Relaxed surfaces of S7Sc37Si30 (Amm2)

Miller indices refer to the conventional cell with roughly a = 3.9 Å, b = 64.7 Å, c = 11.0 Å. A slab's termination, or an adsorbate's site, needn't be the most stable one. Unless it was free, the lattice is the bulk crystal's, which may come from another functional.

A (010) slab (7 S, 37 Sc and 30 Si atoms, net moment 1 μB), relaxed in r2SCAN with the first 54 atoms held:
74
Lattice="3.9208 0 0 0 10.9968 0 0 0 44.9893" pbc="T T F"
Sc 1.96 1.83 12.395
Sc 1.96 5.495 12.385
Sc 1.96 9.154 12.411
Si 0 0 12.886
Si 0 3.662 12.928
Si 0 7.323 12.901
Si 0 1.824 14.538
Si 0 5.498 14.54
Si 0 9.163 14.525
Sc 1.96 3.661 15.128
Sc 1.96 7.331 15.122
Sc 1.96 10.994 15.118
Sc 0 1.833 17.313
Sc 0 5.495 17.313
Sc 0 9.164 17.306
Si 1.96 -0.001 17.897
Si 1.96 3.665 17.902
Si 1.96 7.33 17.899
Si 1.96 1.831 19.493
Si 1.96 5.498 19.493
Si 1.96 9.163 19.49
Sc 0 3.664 20.087
Sc 0 7.33 20.083
Sc 0 10.996 20.083
Sc 1.96 1.832 22.266
Sc 1.96 5.497 22.267
Sc 1.96 9.162 22.265
Si 0 3.664 22.863
Si 0 7.33 22.861
Si 0 10.996 22.86
Si 0 1.832 24.454
Si 0 5.497 24.455
Si 0 9.163 24.451
Sc 1.96 3.664 25.049
Sc 1.96 7.33 25.048
Sc 1.96 10.996 25.048
Sc 0 1.832 27.232
Sc 0 5.497 27.232
Sc 0 9.162 27.228
Si 1.96 -0.001 27.821
Si 1.96 3.664 27.824
Si 1.96 7.33 27.822
Si 1.96 1.831 29.416
Si 1.96 5.497 29.417
Si 1.96 9.163 29.412
Sc 0 3.666 30.009
Sc 0 7.332 30.002
Sc 0 10.994 30.002
Sc 1.96 1.832 32.193
Sc 1.96 5.495 32.196
Sc 1.96 9.159 32.187
Si 0 0 32.774
Si 0 3.665 32.789
Si 0 7.322 32.776
S 0 10.81 7.345
Sc 1.96 9.384 7.549
S 1.96 1.878 9.822
S 1.96 5.465 9.776
S 1.96 9.128 9.935
Sc 0 0.054 10.036
Sc 0 3.655 10.237
Sc 0 7.247 10.162
Si 0 1.829 34.407
Si 0 5.496 34.41
Si 0 9.161 34.399
Sc 1.96 3.662 34.945
Sc 1.96 7.33 34.94
Sc 1.96 10.992 34.938
Sc 0 1.829 37.079
Sc 0 5.496 37.081
Sc 0 9.161 37.074
S 1.96 3.662 37.549
S 1.96 7.329 37.545
S 1.96 10.993 37.543

A (010) slab (14 S, 74 Sc and 60 Si atoms, net moment 1.9 μB), relaxed in r2SCAN with the first 120 atoms held:
148
Lattice="3.9208 0 0 0 21.9936 0 0 0 47.3146" pbc="T T F"
Sc 1.96 1.83 12.395
Sc 1.96 5.495 12.385
Sc 1.96 9.154 12.411
Sc 1.96 12.827 12.395
Sc 1.96 16.492 12.385
Sc 1.96 20.151 12.411
Si 0 0 12.886
Si 0 3.662 12.928
Si 0 7.323 12.901
Si 0 10.996 12.886
Si 0 14.659 12.928
Si 0 18.32 12.901
Si 0 1.824 14.538
Si 0 5.498 14.54
Si 0 9.163 14.525
Si 0 12.821 14.538
Si 0 16.495 14.54
Si 0 20.16 14.525
Sc 1.96 3.661 15.128
Sc 1.96 7.331 15.122
Sc 1.96 10.994 15.118
Sc 1.96 14.658 15.128
Sc 1.96 18.327 15.122
Sc 1.96 21.991 15.118
Sc 0 1.833 17.313
Sc 0 5.495 17.313
Sc 0 9.164 17.306
Sc 0 12.83 17.313
Sc 0 16.492 17.313
Sc 0 20.161 17.306
Si 1.96 -0.001 17.897
Si 1.96 3.665 17.902
Si 1.96 7.33 17.899
Si 1.96 10.996 17.897
Si 1.96 14.661 17.902
Si 1.96 18.327 17.899
Si 1.96 1.831 19.493
Si 1.96 5.498 19.493
Si 1.96 9.163 19.49
Si 1.96 12.828 19.493
Si 1.96 16.494 19.493
Si 1.96 20.16 19.49
Sc 0 -0.001 20.083
Sc 0 3.664 20.087
Sc 0 7.33 20.083
Sc 0 10.996 20.083
Sc 0 14.661 20.087
Sc 0 18.327 20.083
Sc 1.96 1.832 22.266
Sc 1.96 5.497 22.267
Sc 1.96 9.162 22.265
Sc 1.96 12.829 22.266
Sc 1.96 16.494 22.267
Sc 1.96 20.159 22.265
Si 0 -0.001 22.86
Si 0 3.664 22.863
Si 0 7.33 22.861
Si 0 10.996 22.86
Si 0 14.661 22.863
Si 0 18.327 22.861
Si 0 1.832 24.454
Si 0 5.497 24.455
Si 0 9.163 24.451
Si 0 12.828 24.454
Si 0 16.494 24.455
Si 0 20.16 24.451
Sc 1.96 -0.001 25.048
Sc 1.96 3.664 25.049
Sc 1.96 7.33 25.048
Sc 1.96 10.996 25.048
Sc 1.96 14.661 25.049
Sc 1.96 18.327 25.048
Sc 0 1.832 27.232
Sc 0 5.497 27.232
Sc 0 9.162 27.228
Sc 0 12.828 27.232
Sc 0 16.494 27.232
Sc 0 20.159 27.228
Si 1.96 -0.001 27.821
Si 1.96 3.664 27.824
Si 1.96 7.33 27.822
Si 1.96 10.996 27.821
Si 1.96 14.661 27.824
Si 1.96 18.327 27.822
Si 1.96 1.831 29.416
Si 1.96 5.497 29.417
Si 1.96 9.163 29.412
Si 1.96 12.828 29.416
Si 1.96 16.494 29.417
Si 1.96 20.16 29.412
Sc 0 3.666 30.009
Sc 0 7.332 30.002
Sc 0 10.994 30.002
Sc 0 14.662 30.009
Sc 0 18.328 30.002
Sc 0 21.991 30.002
Sc 1.96 1.832 32.193
Sc 1.96 5.495 32.196
Sc 1.96 9.159 32.187
Sc 1.96 12.829 32.193
Sc 1.96 16.492 32.196
Sc 1.96 20.156 32.187
Si 0 0 32.774
Si 0 3.665 32.789
Si 0 7.322 32.776
Si 0 10.997 32.774
Si 0 14.662 32.789
Si 0 18.319 32.776
Si 0 1.825 34.414
Si 0 5.498 34.428
Si 0 9.161 34.386
Si 0 12.822 34.414
Si 0 16.495 34.428
Si 0 20.157 34.386
Sc 1.96 3.656 34.903
Sc 1.96 7.328 34.92
Sc 1.96 10.994 34.929
Sc 1.96 14.652 34.903
Sc 1.96 18.325 34.92
Sc 1.96 21.991 34.929
S 0 21.815 7.349
Sc 1.96 20.389 7.549
S 1.96 1.895 9.823
S 1.96 5.51 9.782
S 1.96 9.159 9.793
S 1.96 12.809 9.784
S 1.96 16.443 9.776
S 1.96 20.123 9.934
Sc 0 0.058 10.038
Sc 0 3.674 10.241
Sc 0 7.327 10.239
Sc 0 10.987 10.233
Sc 0 14.639 10.247
Sc 0 18.24 10.162
Sc 0 1.829 37.076
Sc 0 5.489 37.081
Sc 0 9.141 37.067
Sc 0 20.169 37.073
Sc 0 12.743 37.153
Sc 0 16.554 37.276
S 1.96 14.625 37.381
S 1.96 0.013 37.533
S 1.96 3.661 37.521
S 1.96 7.311 37.531
S 1.96 10.945 37.539
S 1.96 18.391 37.491
Sc 1.96 14.894 39.766
S 0 16.32 39.965

A (011) slab (7 S, 37 Sc and 30 Si atoms, net moment 4.7 μB), relaxed in r2SCAN with the first 34 atoms held:
74
Lattice="3.9208 0 0 0 32.8776 0 0 0 28.3502" pbc="T T F"
S 1.96 0.265 11.948
Sc 1.96 22.862 11.882
Sc 0 10.616 12.099
Si 1.96 20.124 12.345
Si 1.96 8.461 12.465
Sc 0 17.97 12.711
Sc 1.96 30.778 12.675
S 1.96 28.305 12.768
Sc 1.96 5.721 12.928
Si 0 15.232 13.175
Sc 1.96 25.839 13.226
Si 0 3.521 13.304
Sc 1.96 13.075 13.541
Si 0 23.756 13.589
Sc 0 0.746 13.832
Si 1.96 10.341 14.005
Sc 0 21.015 14.054
S 0 31.037 14.205
Sc 0 8.191 14.371
Si 1.96 18.861 14.419
Sc 0 28.472 14.706
Si 0 5.454 14.826
Sc 1.96 16.125 14.882
Si 0 25.679 15.122
Sc 1.96 3.342 15.19
Si 0 13.97 15.248
Sc 1.96 23.478 15.493
S 1.96 0.836 15.677
Sc 0 11.232 15.712
Si 1.96 20.738 15.959
Si 1.96 9.079 16.078
Sc 0 18.583 16.325
Sc 1.96 6.343 16.539
S 1.96 28.995 16.477
Si 0 24.089 7.81
Sc 0 26.814 7.763
Sc 1.96 22.159 8.283
Si 1.96 19.26 8.629
Sc 0 17.327 9.092
S 1.96 27.705 9.155
Si 0 14.394 9.461
Sc 1.96 25.104 9.612
Sc 1.96 12.457 9.931
Si 0 23.057 9.945
Si 1.96 9.527 10.342
Sc 0 20.318 10.389
Sc 0 7.6 10.773
Si 1.96 18.239 10.76
Sc 0 27.663 11.016
Si 0 4.656 11.188
Sc 1.96 15.462 11.215
Si 0 25.007 11.513
Sc 1.96 2.779 11.567
Si 0 13.369 11.589
Si 0 15.833 16.834
Si 0 4.217 16.899
Sc 1.96 26.532 16.855
Sc 1.96 13.74 17.209
Si 0 24.567 17.233
Sc 0 1.57 17.334
Sc 0 21.615 17.648
Si 1.96 10.968 17.663
Sc 0 8.892 18.039
Si 1.96 19.679 18.083
Si 0 6.159 18.477
Sc 1.96 16.747 18.493
Sc 1.96 4.113 18.803
Si 0 14.81 18.963
S 1.96 1.517 19.221
Sc 0 11.879 19.333
Si 1.96 9.947 19.795
Sc 1.96 7.049 20.144
Sc 0 2.381 20.631
Si 0 5.112 20.604

A (001) slab (14 S, 74 Sc and 60 Si atoms, net moment 8.9 μB), relaxed in r2SCAN with the first 49 atoms held:
148
Lattice="3.9208 0 0 0 64.8291 0 0 0 24.1709" pbc="T T F"
Sc 0 29.693 11.078
Sc 0 35.136 11.078
S 1.96 2.393 11.222
Sc 1.96 4.945 11.162
Si 0 7.088 11.156
Sc 0 9.863 11.165
Si 1.96 12.043 11.163
Sc 1.96 14.816 11.164
Si 0 17.004 11.163
Sc 0 19.782 11.163
Si 1.96 21.966 11.163
Sc 1.96 24.743 11.164
Si 0 26.964 11.157
Si 0 37.865 11.157
Sc 1.96 40.086 11.164
Si 1.96 42.863 11.163
Sc 0 45.047 11.163
Si 0 47.825 11.163
Sc 1.96 50.013 11.164
Si 1.96 52.786 11.163
Sc 0 54.966 11.165
Si 0 57.741 11.156
Sc 1.96 59.884 11.162
S 1.96 62.436 11.222
S 1.96 29.962 12.948
S 1.96 34.868 12.948
Sc 0 2.793 12.995
Si 0 5.478 12.994
Sc 1.96 7.678 12.993
Si 1.96 10.452 12.996
Sc 0 12.637 12.996
Si 0 15.413 12.996
Sc 1.96 17.599 12.996
Si 1.96 20.374 12.996
Sc 0 22.559 12.997
Si 0 25.339 12.997
Sc 1.96 27.453 12.987
Sc 1.96 37.376 12.987
Si 0 39.49 12.997
Sc 0 42.27 12.997
Si 1.96 44.455 12.996
Sc 1.96 47.23 12.996
Si 0 49.416 12.996
Sc 0 52.193 12.996
Si 1.96 54.377 12.996
Sc 1.96 57.151 12.993
Si 0 59.351 12.994
Sc 0 62.036 12.995
Sc 1.96 32.415 13.27
Si 0 6.901 7.39
Si 1.96 11.857 7.364
Si 0 16.808 7.363
Si 1.96 21.749 7.361
Si 0 26.657 7.361
Si 0 38.172 7.361
Si 1.96 43.08 7.361
Si 0 48.021 7.363
Si 1.96 52.973 7.364
Si 0 57.928 7.39
Sc 1.96 4.986 7.487
Sc 0 9.877 7.478
Sc 1.96 14.824 7.487
Sc 0 19.764 7.49
Sc 1.96 24.67 7.503
Sc 1.96 40.159 7.503
Sc 0 45.065 7.49
Sc 1.96 50.005 7.487
Sc 0 54.952 7.478
Sc 1.96 59.843 7.487
S 1.96 2.436 7.561
S 1.96 62.393 7.561
Sc 0 29.358 7.755
Sc 0 35.471 7.755
Sc 1.96 0 8.086
Si 0 5.46 9.3
Sc 1.96 7.66 9.268
Si 1.96 10.466 9.279
Sc 0 12.61 9.266
Si 0 15.425 9.282
Sc 1.96 17.561 9.269
Si 1.96 20.377 9.286
Sc 0 22.497 9.272
Si 0 25.278 9.293
Sc 1.96 27.358 9.305
S 1.96 29.996 9.272
S 1.96 34.833 9.272
Sc 1.96 37.471 9.305
Si 0 39.551 9.293
Sc 0 42.332 9.272
Si 1.96 44.453 9.286
Sc 1.96 47.268 9.269
Si 0 49.404 9.282
Sc 0 52.219 9.266
Si 1.96 54.364 9.279
Sc 1.96 57.169 9.268
Si 0 59.37 9.3
Sc 0 2.639 9.382
Sc 0 62.19 9.382
S 0 0 9.526
S 1.96 2.421 14.824
S 0 32.415 14.837
S 1.96 62.408 14.824
Sc 1.96 5.068 14.861
Si 0 7.144 14.868
Sc 0 9.922 14.895
Si 1.96 12.041 14.875
Sc 1.96 14.849 14.888
Si 0 16.981 14.878
Sc 0 19.785 14.882
Si 1.96 21.923 14.882
Sc 1.96 24.705 14.858
Si 0 26.874 14.876
Si 0 37.955 14.876
Sc 1.96 40.124 14.858
Si 1.96 42.906 14.882
Sc 0 45.044 14.882
Si 0 47.848 14.878
Sc 1.96 49.98 14.888
Si 1.96 52.788 14.875
Sc 0 54.907 14.895
Si 0 57.685 14.868
Sc 1.96 59.761 14.861
Sc 0 29.778 14.992
Sc 0 35.052 14.992
Sc 0 3.04 16.356
Sc 0 61.789 16.356
S 1.96 29.743 16.575
S 1.96 35.086 16.575
Sc 1.96 7.746 16.663
Sc 0 12.651 16.673
Sc 1.96 17.577 16.676
Sc 0 22.489 16.693
Sc 1.96 27.293 16.727
Sc 1.96 37.536 16.727
Sc 0 42.34 16.693
Sc 1.96 47.252 16.676
Sc 0 52.178 16.673
Sc 1.96 57.083 16.663
Si 0 5.754 16.79
Si 1.96 10.668 16.8
Si 0 15.599 16.796
Si 1.96 20.522 16.79
Si 0 25.391 16.751
Si 0 39.438 16.751
Si 1.96 44.307 16.79
Si 0 49.23 16.796
Si 1.96 54.161 16.8
Si 0 59.075 16.79

A (171) slab (21 S, 111 Sc and 90 Si atoms, net moment 6.8 μB), relaxed in r2SCAN with the first 99 atoms held:
222
Lattice="11.6749 0 0 -1.2289 34.8967 0 0 0 27.8785" pbc="T T F"
Sc 2.06 3.624 11.631
Sc 3.377 14.16 11.856
Si 9.217 14.625 12.043
Sc 4.035 19.421 11.966
S 6.786 11.404 12.066
Si 7.49 16.376 12.078
Sc 4.695 24.706 12.087
Sc 0.993 11.714 12.207
Si 9.874 19.964 12.183
Si 8.148 21.671 12.202
Sc 5.354 30.002 12.21
Sc 7.239 0.401 12.334
Sc 1.649 16.936 12.3
Si 10.533 25.257 12.306
Si 8.806 26.964 12.324
Sc 2.31 22.225 12.422
Si -0.484 30.55 12.429
Si 9.465 32.256 12.447
Si 1.404 0.938 12.549
Sc 7.954 5.773 12.51
Sc 2.968 27.519 12.545
Si 11.35 2.663 12.573
S 2.032 6.052 12.588
Sc 3.628 32.809 12.668
Sc 5.506 3.144 12.762
Sc 6.823 13.729 13.007
Sc 7.491 18.958 13.108
S 10.339 10.879 13.221
Si 0.992 14.208 13.201
Si 10.935 15.933 13.224
Sc 8.147 24.249 13.229
Sc 4.366 11.202 13.297
Si 1.652 19.512 13.329
Si -0.075 21.218 13.346
Sc 5.105 16.474 13.443
Sc 8.806 29.543 13.352
S 7.893 8.208 13.457
Si 2.31 24.804 13.451
Si 0.584 26.51 13.469
Sc 9.461 34.833 13.473
Sc 11.351 5.157 13.568
Sc 5.763 21.766 13.565
Si 2.969 30.096 13.573
Si 1.242 31.803 13.591
Si 4.856 0.496 13.697
Si 3.123 2.233 13.725
S 5.469 5.479 13.679
Sc 6.422 27.062 13.689
Sc 7.081 32.347 13.809
Sc 8.966 2.703 13.914
Sc 10.282 13.257 14.147
S 2.032 10.371 14.311
Si 4.44 13.728 14.333
Sc 10.944 18.509 14.254
Sc 7.954 10.627 14.445
Si 2.721 15.477 14.371
Sc -0.074 23.794 14.374
Si 5.105 19.053 14.471
Si 3.379 20.762 14.49
Sc 0.584 29.09 14.497
Sc 8.556 16.014 14.584
Si 5.763 24.346 14.594
Si 4.037 26.055 14.612
Sc 1.243 34.382 14.62
Sc 3.049 4.778 14.711
Sc 5.773 7.718 14.688
Sc 9.216 21.31 14.708
Si 6.421 29.638 14.716
Si 4.695 31.348 14.735
Si 8.302 0.029 14.834
Sc 9.874 26.605 14.832
Si 6.583 1.79 14.876
S 9.023 5.066 14.878
Sc 10.531 31.892 14.951
Sc 0.743 2.256 15.061
Sc 2.06 12.792 15.287
Sc 2.718 18.053 15.397
S 5.469 10.036 15.496
Si 7.9 13.257 15.473
Si 6.173 15.008 15.508
Sc 3.378 23.339 15.517
Sc -0.324 10.346 15.637
Si 8.558 18.596 15.614
Si 6.831 20.304 15.632
Sc 4.037 28.634 15.641
Sc 0.332 15.568 15.73
Si 9.216 23.889 15.737
Si 7.489 25.596 15.755
Sc 4.693 33.93 15.764
Sc 6.637 4.406 15.94
Sc 0.993 20.857 15.853
Si 9.875 29.182 15.859
Si 8.148 30.888 15.877
Si 10.033 1.295 16.003
S 0.715 4.684 16.019
Sc 1.652 26.151 15.976
Si -1.141 34.466 15.979
Sc 2.312 31.441 16.098
Sc 4.189 1.776 16.193
S 4.43 12.954 7.815
Sc 4.542 15.33 8.574
Sc 2.911 18.263 9.065
Sc 2.271 12.955 9.16
Sc 3.476 23.616 9.207
Sc 4.132 28.917 9.336
Sc 6.763 4.508 9.537
Sc 4.793 34.211 9.466
Si 2.151 15.619 9.64
Sc 8.917 7.228 9.731
Si 0.452 17.278 9.726
S 8.732 9.682 9.825
Si 2.943 20.999 9.761
S -0.121 12.217 9.881
Si 1.116 22.557 9.871
Si 3.592 26.308 9.874
Si 1.765 27.853 9.991
Si 4.246 31.598 9.995
Si 6.128 1.974 10.133
Sc 5.432 12.579 10.095
Sc 6.281 17.842 10.108
Si 2.423 33.139 10.116
Si 4.325 3.591 10.267
S 6.508 6.824 10.337
Sc 7.028 23.172 10.315
Sc 7.683 28.47 10.442
Sc 10.102 4.085 10.568
Sc 8.333 33.759 10.558
Sc -0.096 14.604 10.754
Si 5.847 15.123 10.845
Sc 0.633 19.854 10.838
Si 6.477 20.503 10.88
S 3.283 11.633 11.023
Si 4.014 16.814 10.979
Si 4.694 22.143 11.046
Sc 1.282 25.146 10.969
Si 7.139 25.81 10.994
Sc 1.94 30.439 11.093
Si 7.799 31.105 11.119
Sc 3.828 0.821 11.204
Sc 9.299 11.838 11.177
Si 5.349 27.438 11.17
Si 9.674 1.478 11.255
Sc 9.902 17.373 11.253
Si 6.003 32.729 11.294
Sc 6.885 9.041 11.406
Sc 10.562 22.66 11.381
Si 7.866 3.12 11.482
Sc 4.36 6.013 11.524
S 10.313 6.385 11.535
Sc -0.46 27.951 11.502
Sc 0.197 33.242 11.624
Sc 5.494 12.362 16.454
S 9.088 9.59 16.64
Sc 3.19 9.877 16.573
Sc 6.169 17.562 16.58
Si -0.295 12.792 16.741
Sc 6.819 22.853 16.702
Si 9.634 14.498 16.757
Si 0.316 18.11 16.787
Sc 7.48 28.146 16.827
Sc 10.074 3.812 16.922
S 6.695 6.895 16.896
Sc 3.775 15.094 16.901
Si 10.275 19.793 16.907
Si 0.971 23.405 16.907
Sc 8.149 33.434 16.938
Sc 4.448 20.39 17.026
Si -0.746 25.087 17.028
Si 1.63 28.699 17.031
S 4.147 4.181 17.102
Sc 5.105 25.686 17.149
Si 2.312 33.977 17.14
Si 1.843 0.795 17.226
Si -0.086 30.378 17.152
Sc 7.631 1.343 17.347
Sc 5.768 30.979 17.271
Sc 4.344 6.629 17.457
Sc 8.954 11.903 17.511
Sc 6.589 9.406 17.621
Sc 9.574 17.132 17.593
Sc 10.228 22.42 17.72
Si 3.04 12.319 17.815
Sc -0.791 27.715 17.843
Sc 1.739 3.382 17.861
Si 1.362 14.008 17.922
Si 3.779 17.654 17.93
Sc 7.184 14.666 18.002
Sc -0.122 33 17.951
Si 1.99 19.272 18.091
Sc 7.829 19.936 18.136
Si 4.434 22.946 18.052
S 7.79 3.771 18.182
Si 2.646 24.569 18.215
Si 5.094 28.243 18.176
Sc 8.485 25.228 18.261
Si 3.305 29.863 18.338
Si 5.757 33.558 18.287
Si 5.196 0.256 18.41
Sc 11.107 0.867 18.438
Sc 9.144 30.529 18.385
Sc 1.454 16.597 18.662
S 4.202 8.712 18.751
Sc 2.103 21.902 18.779
Si 6.713 11.907 18.924
Sc 2.766 27.198 18.904
Sc 3.442 32.505 19.024
Si 4.88 13.499 19.059
Si 7.36 17.232 19.126
Si 5.529 18.778 19.237
Si 8.013 22.522 19.249
S 11.308 3.315 19.287
Si 6.183 24.068 19.362
Si 8.671 27.815 19.37
Si 6.846 29.372 19.49
Si 9.334 33.129 19.482
Sc 4.364 10.978 19.634
Si 7.534 34.743 19.552
Sc 4.993 16.173 19.763
Sc 9.019 2.533 19.887
Sc 5.643 21.463 19.892
Sc 6.302 26.762 20.017
Sc 6.971 32.082 20.115

A (001) slab (14 S, 74 Sc and 60 Si atoms, net moment 6 μB), relaxed in r2SCAN with the first 49 atoms held:
148
Lattice="3.9208 0 0 0 64.8291 0 0 0 24.2078" pbc="T T F"
S 0 0 11.195
Si 0 5.436 11.202
Sc 1.96 7.668 11.2
Si 1.96 10.447 11.201
Sc 0 12.633 11.201
Si 0 15.41 11.201
Sc 1.96 17.598 11.201
Si 1.96 20.371 11.202
Sc 0 22.552 11.2
Si 0 25.324 11.203
Sc 1.96 27.479 11.2
S 1.96 30.089 11.17
S 1.96 34.74 11.17
Sc 1.96 37.35 11.2
Si 0 39.505 11.203
Sc 0 42.277 11.2
Si 1.96 44.458 11.202
Sc 1.96 47.231 11.201
Si 0 49.419 11.201
Sc 0 52.196 11.201
Si 1.96 54.382 11.201
Sc 1.96 57.161 11.2
Si 0 59.393 11.202
Sc 0 2.613 11.259
Sc 0 62.216 11.259
Sc 0 29.693 12.948
Sc 0 35.136 12.948
Sc 1.96 4.945 13.032
Si 0 7.088 13.027
Sc 0 9.863 13.036
Si 1.96 12.043 13.034
Sc 1.96 14.816 13.035
Si 0 17.004 13.034
Sc 0 19.782 13.034
Si 1.96 21.966 13.034
Sc 1.96 24.743 13.035
Si 0 26.964 13.027
Si 0 37.865 13.027
Sc 1.96 40.086 13.035
Si 1.96 42.863 13.034
Sc 0 45.047 13.034
Si 0 47.825 13.034
Sc 1.96 50.013 13.035
Si 1.96 52.786 13.034
Sc 0 54.966 13.036
Si 0 57.741 13.027
Sc 1.96 59.884 13.032
S 1.96 2.393 13.093
S 1.96 62.436 13.093
Si 0 5.652 7.42
Si 1.96 10.639 7.397
Si 0 15.585 7.402
Si 1.96 20.514 7.407
Si 0 25.391 7.428
Si 0 39.438 7.428
Si 1.96 44.315 7.407
Si 0 49.244 7.402
Si 1.96 54.19 7.397
Si 0 59.177 7.42
Sc 1.96 7.678 7.524
Sc 0 12.624 7.522
Sc 1.96 17.567 7.523
Sc 0 22.489 7.514
Sc 1.96 27.306 7.462
Sc 1.96 37.523 7.462
Sc 0 42.34 7.514
Sc 1.96 47.262 7.523
Sc 0 52.205 7.522
Sc 1.96 57.151 7.524
S 1.96 29.77 7.697
S 1.96 35.059 7.697
Sc 0 2.866 7.814
Sc 0 61.964 7.814
Sc 1.96 5.048 9.349
Si 0 7.102 9.317
Sc 0 9.887 9.299
Si 1.96 12.019 9.32
Sc 1.96 14.834 9.31
Si 0 16.97 9.319
Sc 0 19.778 9.316
Si 1.96 21.913 9.316
Sc 1.96 24.703 9.333
Si 0 26.851 9.312
Sc 0 29.585 9.291
Sc 0 35.244 9.291
Si 0 37.978 9.312
Sc 1.96 40.127 9.333
Si 1.96 42.916 9.316
Sc 0 45.051 9.316
Si 0 47.859 9.319
Sc 1.96 49.995 9.31
Si 1.96 52.81 9.32
Sc 0 54.943 9.299
Si 0 57.727 9.317
Sc 1.96 59.782 9.349
S 1.96 2.515 9.408
S 1.96 62.314 9.408
Sc 1.96 0 9.623
S 1.96 29.951 14.71
S 1.96 34.878 14.71
Si 0 5.576 14.921
Sc 1.96 7.72 14.898
Si 1.96 10.504 14.922
Sc 0 12.643 14.919
Si 0 15.45 14.918
Sc 1.96 17.591 14.925
Si 1.96 20.412 14.92
Sc 0 22.557 14.936
Si 0 25.362 14.926
Sc 1.96 27.439 14.886
Sc 1.96 37.39 14.886
Si 0 39.467 14.926
Sc 0 42.272 14.936
Si 1.96 44.417 14.92
Sc 1.96 47.238 14.925
Si 0 49.379 14.918
Sc 0 52.186 14.919
Si 1.96 54.325 14.922
Sc 1.96 57.109 14.898
Si 0 59.254 14.921
Sc 0 2.842 14.952
Sc 0 61.987 14.952
Sc 1.96 32.415 15.191
Sc 0 29.842 16.283
Sc 0 34.987 16.283
S 1.96 2.662 16.553
S 1.96 62.167 16.553
Sc 0 9.942 16.731
Sc 1.96 14.861 16.715
Sc 0 19.816 16.716
Sc 1.96 24.809 16.725
Sc 1.96 40.02 16.725
Sc 0 45.014 16.716
Sc 1.96 49.968 16.715
Sc 0 54.887 16.731
Sc 1.96 5.127 16.778
Si 0 7.037 16.803
Si 1.96 11.909 16.828
Si 0 16.844 16.832
Si 1.96 21.808 16.836
Si 0 26.85 16.806
S 0 32.415 16.82
Si 0 37.979 16.806
Si 1.96 43.021 16.836
Si 0 47.986 16.832
Si 1.96 52.921 16.828
Si 0 57.792 16.803
Sc 1.96 59.703 16.778
